Relaxed structures from a DFT study of interstitial F in amorphous In-Ga oxide (In:Ga = 2:1)

They can include metastable forms and reference structures, such as a clean host or a free molecule. Learned potentials proposed many of the starting structures, and made any amorphous part.

A periodic cell (FGa24In48O108, charge -1), relaxed in r2SCAN:
181
Lattice="13.2524 0 0 0 13.2524 0 0 0 13.2524" pbc="T T T"
O 9.838 6.752 0.046
O 13.13 0.888 0.1
O 6.642 10.948 0.197
O 10.461 2.155 0.488
O 11.963 4.569 0.536
Ga 12.226 2.636 0.552
Ga 0.513 5.2 0.566
Ga 10.163 4.995 0.703
O 11.732 11.377 0.658
O 4.852 9.074 0.816
O 9.43 9.566 0.845
In 4.081 0.216 0.867
O 1.759 3.881 0.861
Ga 3.796 7.519 0.855
O 1.098 10.142 0.87
O 3.267 11.615 1.107
O 7.398 6.779 1.276
O 8.396 12.763 1.29
Ga 12.383 12.939 1.268
O 4.486 5.923 1.438
O 2.734 1.643 1.494
In 3.699 3.843 1.61
O 7.541 2.557 1.95
In 9.208 7.77 1.885
In 0.707 8.287 1.858
In 9.903 11.301 1.863
O 0.807 6.221 2.03
In 9.293 1.257 2.069
Ga 1.704 11.345 2.09
In 6.542 11.4 2.23
O 12.804 2.426 2.297
O 2.857 8.273 2.314
O 9.68 5.277 2.439
Ga 5.975 6.513 2.402
O 5.381 13.182 2.501
O 11.003 13.207 2.526
O 11.307 7.75 2.612
O 0.485 12.702 2.584
In 1.327 1.511 3.073
O 4.727 3.071 3.202
O 8.191 10.645 3.215
O 5.65 7.995 3.444
Ga 4.114 9.164 3.399
In 6.248 1.577 3.532
In 8.225 4.273 3.554
O 0.24 9.369 3.602
O 2.546 10.861 3.602
O 10.014 2.587 3.728
O 6.36 5.257 3.698
O 5.173 10.681 3.66
O 10.907 10.731 3.723
Ga 11.849 2.888 3.826
Ga 11.708 9.077 3.848
In 1.112 5.19 3.871
O 8.85 7.62 3.915
O 8.353 0.371 4.081
O 1.743 3.263 4.143
In 10.791 6.19 4.088
O 12.269 4.647 4.164
O 3.373 5.571 4.324
In 3.961 12.352 4.275
In 12.1 12.518 4.338
O 2.552 0.654 4.514
Ga 4.834 4.44 4.468
O 12.597 1.385 4.745
O 7.412 2.828 4.829
In 9.007 11.578 4.836
In 7.18 8.237 4.866
O 0.886 6.878 5.035
O 5.298 0.491 5.109
Ga 8.931 1.816 5.114
O 9.377 5.107 5.21
O 3.498 8.784 5.186
O 11.411 7.919 5.336
In 1.521 10.07 5.252
O 13.135 11.314 5.705
In 2.803 2.333 5.785
O 10.555 12.535 5.808
In 2.817 6.879 5.859
O 4.544 3.482 5.993
O 3.118 11.389 6.132
O 9.068 9.783 6.181
O 6.978 6.6 6.3
O 6.391 9.528 6.269
In 6.318 0.012 6.747
Ga 8.656 5.871 6.68
Ga 10.351 8.613 6.722
O 8.035 12.13 6.683
In 12.84 1.654 6.801
O 9.578 1.752 6.803
In 13.163 7.463 6.832
In 4.428 9.85 6.8
F 1.107 0.179 7.018
O 1.459 8.88 7.026
O 1.204 2.976 7.121
Ga 7.678 10.394 7.297
Ga 9.931 0.01 7.403
O 11.91 3.385 7.367
O 1.528 5.878 7.503
O 4.077 6.718 7.505
O 9.345 7.36 7.588
O 3.467 1.428 7.717
O 11.87 9.013 7.687
In 12.75 11.713 7.693
O 5.245 11.783 7.701
O 6.74 1.621 7.846
Ga 0.112 4.574 7.794
O 12.087 5.99 7.786
Ga 5.86 6.453 7.768
In 3.058 12.633 7.794
O 11.76 0.308 7.968
In 5.121 2.961 7.97
O 9.154 4.852 8.159
O 6.251 4.727 8.284
In 10.228 3.049 8.426
O 3.449 4.015 8.727
O 1.341 11.473 8.701
Ga 2.934 5.827 8.814
O 3.974 9.62 8.823
O 11.237 11.099 9.048
In 1.822 9.455 9.079
O 7.413 10.144 9.056
O 9.132 13.195 9.056
In 2.011 2.584 9.175
O 6.2 7.533 9.205
In 10.568 6.142 9.262
O 0.609 4.169 9.537
Ga 11.581 9.362 9.55
In 5.419 11.065 9.709
In 7.458 1.097 9.765
O 8.697 2.786 9.813
In 7.631 4.582 9.764
O 2.337 7.545 9.762
In 8.07 8.253 9.792
O 3.647 12.553 9.84
O 10.229 8.16 9.95
O 0.894 1.038 10.11
O 5.581 2.366 10.134
O 0.007 9.019 10.235
O 10.995 4.028 10.352
O 3.98 5.845 10.431
In 10.575 12.465 10.444
O 8.572 6.272 10.553
In 4.514 7.834 10.564
O 6.346 12.746 10.62
In 1.682 12.402 10.71
O 12.123 6.358 10.765
O 11.028 1.18 10.927
Ga 12.77 4.525 10.976
In 4.501 0.82 11.06
O 3.015 2.63 11.108
In 4.568 4.059 11.156
O 12.783 12.285 11.299
Ga 12.772 1.005 11.383
In 1.034 7.407 11.406
O 4.902 9.862 11.399
O 1.814 10.469 11.46
O 6.626 4.468 11.631
In 9.795 2.693 11.718
O 11.066 9.746 11.69
O 7.943 9.023 11.781
O 9.182 11.825 11.845
O 8.04 1.481 12.006
O 13.095 2.893 12.05
O 0.875 5.449 12.064
In 11.194 7.66 12.073
O 5.898 7.433 12.174
O 2.795 0.246 12.301
Ga 9.329 10.083 12.333
In 12.995 10.397 12.425
In 7.6 6.204 12.486
O 2.814 7.925 12.594
In 7.414 12.746 12.588
Ga 6.209 9.244 12.704
In 1.881 2.168 12.797
O 5.659 0.768 12.923
O 8.844 4.24 12.932
In 3.226 10.073 12.928
O 13.036 8.144 13.04
In 6.818 2.795 13.157
O 4.785 3.356 13.198

A periodic cell (FGa24In48O108, charge -1), relaxed in HSE06:
181
Lattice="13.2524 0 0 0 13.2524 0 0 0 13.2524" pbc="T T T"
O 13.12 0.889 0.112
O 9.852 6.757 0.056
O 6.627 10.969 0.198
O 10.463 2.163 0.495
Ga 12.228 2.636 0.557
O 11.968 4.567 0.558
Ga 0.515 5.205 0.563
Ga 10.166 4.995 0.702
O 11.718 11.398 0.676
O 1.804 3.916 0.808
O 4.857 9.085 0.794
In 4.076 0.219 0.851
Ga 3.817 7.53 0.871
O 9.423 9.578 0.857
O 1.075 10.14 0.918
O 3.248 11.625 1.083
O 7.406 6.761 1.268
O 8.43 12.78 1.25
Ga 12.381 12.952 1.291
O 4.495 5.932 1.444
O 2.735 1.654 1.471
In 3.726 3.85 1.573
O 7.538 2.544 1.932
In 9.195 7.777 1.879
In 0.744 8.285 1.881
In 9.896 11.314 1.872
O 0.812 6.22 2.036
In 9.295 1.258 2.067
Ga 1.707 11.363 2.093
In 6.527 11.414 2.223
O 12.826 2.43 2.298
O 2.878 8.283 2.321
O 9.666 5.261 2.436
Ga 5.99 6.504 2.402
O 5.38 13.192 2.474
O 11.007 13.214 2.546
O 11.268 7.745 2.619
O 0.496 12.722 2.585
In 1.352 1.525 3.063
O 4.726 3.088 3.178
O 8.19 10.711 3.196
O 5.647 7.986 3.439
Ga 4.119 9.157 3.423
In 6.243 1.581 3.511
In 8.218 4.273 3.55
O 0.238 9.317 3.635
O 5.148 10.693 3.636
O 2.526 10.882 3.614
O 10.02 2.588 3.718
O 6.355 5.253 3.704
O 10.911 10.732 3.722
Ga 11.854 2.887 3.816
Ga 11.696 9.071 3.841
In 1.101 5.184 3.879
O 8.806 7.631 3.898
O 8.366 0.382 4.065
O 12.257 4.651 4.144
In 10.778 6.183 4.07
O 1.719 3.263 4.166
In 3.949 12.358 4.279
O 3.363 5.567 4.362
In 12.077 12.53 4.354
O 2.572 0.682 4.503
Ga 4.818 4.432 4.467
O 12.576 1.392 4.759
O 7.416 2.819 4.799
In 8.987 11.591 4.839
In 7.147 8.18 4.883
O 5.328 0.461 5.069
Ga 8.94 1.819 5.099
O 0.887 6.831 5.076
O 9.362 5.118 5.193
O 3.495 8.784 5.199
O 11.394 7.908 5.321
In 1.505 10.094 5.255
O 13.133 11.346 5.715
In 2.788 2.337 5.803
O 10.527 12.549 5.801
In 2.809 6.882 5.882
O 4.546 3.45 5.982
O 3.111 11.407 6.13
O 9.072 9.802 6.19
O 6.974 6.579 6.327
O 6.383 9.512 6.25
In 6.302 0.02 6.733
Ga 8.659 5.858 6.676
Ga 10.342 8.617 6.701
O 7.987 12.119 6.652
In 12.846 1.681 6.793
O 9.575 1.779 6.797
In 13.14 7.461 6.825
In 4.435 9.884 6.775
F 1.107 0.192 7.038
O 1.433 8.876 7
O 1.208 2.978 7.142
Ga 7.663 10.392 7.277
Ga 9.954 0.048 7.394
O 11.921 3.394 7.385
O 4.08 6.684 7.507
O 9.359 7.344 7.549
O 1.525 5.894 7.558
O 3.463 1.416 7.717
O 11.855 9.004 7.669
In 12.783 11.749 7.705
O 5.234 11.806 7.694
O 6.713 1.609 7.847
Ga 0.114 4.588 7.828
O 12.09 5.998 7.801
Ga 5.858 6.437 7.795
In 3.066 12.626 7.811
O 11.774 0.325 7.943
In 5.113 2.958 7.971
O 9.164 4.863 8.17
O 6.25 4.716 8.318
In 10.241 3.073 8.438
O 3.443 3.997 8.722
O 1.355 11.461 8.711
Ga 2.951 5.812 8.827
O 3.954 9.669 8.77
In 1.833 9.43 9.032
O 7.375 10.134 9.03
O 9.143 13.186 9.033
O 11.316 11.106 9.077
In 2.004 2.581 9.195
In 10.534 6.211 9.227
O 6.184 7.536 9.217
Ga 11.605 9.348 9.533
O 0.599 4.154 9.56
In 7.459 1.087 9.746
In 5.408 11.061 9.693
O 8.694 2.771 9.796
In 7.653 4.573 9.771
O 2.413 7.574 9.799
In 8.04 8.279 9.823
O 10.192 8.219 9.913
O 3.644 12.544 9.855
O 0.906 1.03 10.145
O 5.576 2.346 10.132
O 0.036 8.935 10.165
O 10.994 3.943 10.371
In 10.569 12.454 10.431
O 3.978 5.811 10.451
O 8.553 6.29 10.543
In 4.53 7.793 10.6
O 6.356 12.738 10.601
In 1.684 12.382 10.727
O 12.006 6.316 10.756
O 11.031 1.132 10.967
Ga 12.735 4.519 10.976
In 4.506 0.807 11.057
O 3.026 2.631 11.111
In 4.594 4.032 11.151
O 12.809 12.27 11.33
Ga 12.776 0.981 11.408
In 1.083 7.451 11.422
O 4.896 9.845 11.377
O 1.779 10.463 11.512
O 6.645 4.456 11.623
In 9.801 2.667 11.716
O 11.098 9.704 11.718
O 7.943 9.056 11.787
O 9.188 11.798 11.818
O 8.041 1.473 11.991
O 13.108 2.894 12.071
O 0.797 5.51 12.056
In 11.235 7.64 12.101
O 5.929 7.438 12.176
O 2.8 0.258 12.295
Ga 9.359 10.072 12.341
In 7.608 6.181 12.484
In 12.987 10.415 12.483
O 2.829 7.926 12.62
In 7.426 12.737 12.572
Ga 6.212 9.263 12.692
In 1.881 2.174 12.78
O 5.657 0.749 12.906
O 8.862 4.239 12.917
In 3.233 10.072 12.925
O 13.065 8.155 13.041
In 6.834 2.772 13.146
O 4.827 3.361 13.19
